Relaxed structures: LiGeNO

In LiGeNO, every Li atom was replaced by Na, K, Cu or Ag. Each began in the structure of LiGeNO, and the atoms and the lattice relaxed within its symmetry.

LiGeNO (Pmmn), relaxed in r2SCANh+SOC:
{"group": "Pmmn", "origin": 2, "cell": {"a": 2.863, "b": 4.001, "c": 5.975}, "sites": [["Ge", "2a", 0.25, 0.25, 0.3696], ["Li", "2a", 0.25, 0.25, 0.8912], ["N", "2b", 0.25, 0.75, 0.4053], ["O", "2b", 0.25, 0.75, 0.8504]]}

LiGeNO (Pmmn), relaxed in HSE06:
{"group": "Pmmn", "origin": 2, "cell": {"a": 2.866, "b": 4.003, "c": 5.999}, "sites": [["Ge", "2a", 0.25, 0.25, 0.3701], ["Li", "2a", 0.25, 0.25, 0.8905], ["N", "2b", 0.25, 0.75, 0.4057], ["O", "2b", 0.25, 0.75, 0.8492]]}

NaGeNO (Pmmn), unstable to distortion according to a learned potential, relaxed in PBEsol:
{"group": "Pmmn", "origin": 2, "cell": {"a": 2.905, "b": 4.314, "c": 6.573}, "sites": [["Ge", "2a", 0.25, 0.25, 0.3867], ["N", "2b", 0.25, 0.75, 0.4165], ["Na", "2a", 0.25, 0.25, 0.8871], ["O", "2b", 0.25, 0.75, 0.8185]]}

NaGeNO (Pmmn), unstable to distortion according to a learned potential, relaxed in HSE06:
{"group": "Pmmn", "origin": 2, "cell": {"a": 2.889, "b": 4.288, "c": 6.565}, "sites": [["Ge", "2a", 0.25, 0.25, 0.3878], ["N", "2b", 0.25, 0.75, 0.4169], ["Na", "2a", 0.25, 0.25, 0.8876], ["O", "2b", 0.25, 0.75, 0.8152]]}

KGeNO (Pmmn), unstable to distortion according to a learned potential, relaxed in r2SCAN:
{"group": "Pmmn", "origin": 2, "cell": {"a": 2.91, "b": 4.633, "c": 7.362}, "sites": [["Ge", "2a", 0.25, 0.25, 0.405], ["K", "2a", 0.25, 0.25, 0.8861], ["N", "2b", 0.25, 0.75, 0.426], ["O", "2b", 0.25, 0.75, 0.7776]]}

KGeNO (Pmmn), unstable to distortion according to a learned potential, relaxed in PBEsol:
{"group": "Pmmn", "origin": 2, "cell": {"a": 2.92, "b": 4.618, "c": 7.349}, "sites": [["Ge", "2a", 0.25, 0.25, 0.4041], ["K", "2a", 0.25, 0.25, 0.884], ["N", "2b", 0.25, 0.75, 0.4252], ["O", "2b", 0.25, 0.75, 0.7796]]}

KGeNO (Pmmn), unstable to distortion according to a learned potential, relaxed in HSE06:
{"group": "Pmmn", "origin": 2, "cell": {"a": 2.905, "b": 4.604, "c": 7.422}, "sites": [["Ge", "2a", 0.25, 0.25, 0.4063], ["K", "2a", 0.25, 0.25, 0.8821], ["N", "2b", 0.25, 0.75, 0.4267], ["O", "2b", 0.25, 0.75, 0.7736]]}

CuGeNO (Pmmn), unstable to distortion according to a learned potential, relaxed in PBEsol:
{"group": "Pmmn", "origin": 2, "cell": {"a": 2.953, "b": 3.789, "c": 7.33}, "sites": [["Cu", "2a", 0.25, 0.25, 0.8899], ["Ge", "2a", 0.25, 0.25, 0.3858], ["N", "2b", 0.25, 0.75, 0.4286], ["O", "2b", 0.25, 0.75, 0.8038]]}

CuGeNO (Pmmn), unstable to distortion according to a learned potential, relaxed in r2SCANh+SOC:
{"group": "Pmmn", "origin": 2, "cell": {"a": 2.931, "b": 3.805, "c": 7.283}, "sites": [["Cu", "2a", 0.25, 0.25, 0.8859], ["Ge", "2a", 0.25, 0.25, 0.3875], ["N", "2b", 0.25, 0.75, 0.428], ["O", "2b", 0.25, 0.75, 0.7998]]}

CuGeNO (Pmmn), unstable to distortion according to a learned potential, relaxed in HSE06:
{"group": "Pmmn", "origin": 2, "cell": {"a": 2.938, "b": 3.827, "c": 7.334}, "sites": [["Cu", "2a", 0.25, 0.25, 0.8794], ["Ge", "2a", 0.25, 0.25, 0.3885], ["N", "2b", 0.25, 0.75, 0.4289], ["O", "2b", 0.25, 0.75, 0.7975]]}

AgGeNO (Pmmn), relaxed in PBEsol:
{"group": "Pmmn", "origin": 2, "cell": {"a": 2.903, "b": 3.835, "c": 8.365}, "sites": [["Ag", "2a", 0.25, 0.25, 0.9053], ["Ge", "2a", 0.25, 0.25, 0.3947], ["N", "2b", 0.25, 0.75, 0.4367], ["O", "2b", 0.25, 0.75, 0.7607]]}

AgGeNO (Pmmn), relaxed in HSE06 (doubtful: it relaxed to a cell whose proportions differ from the given one's by over 8%):
{"group": "Pmmn", "origin": 2, "cell": {"a": 2.933, "b": 3.984, "c": 7.889}, "sites": [["Ag", "2a", 0.25, 0.25, 0.8914], ["Ge", "2a", 0.25, 0.25, 0.4013], ["N", "2b", 0.25, 0.75, 0.4329], ["O", "2b", 0.25, 0.75, 0.7676]]}
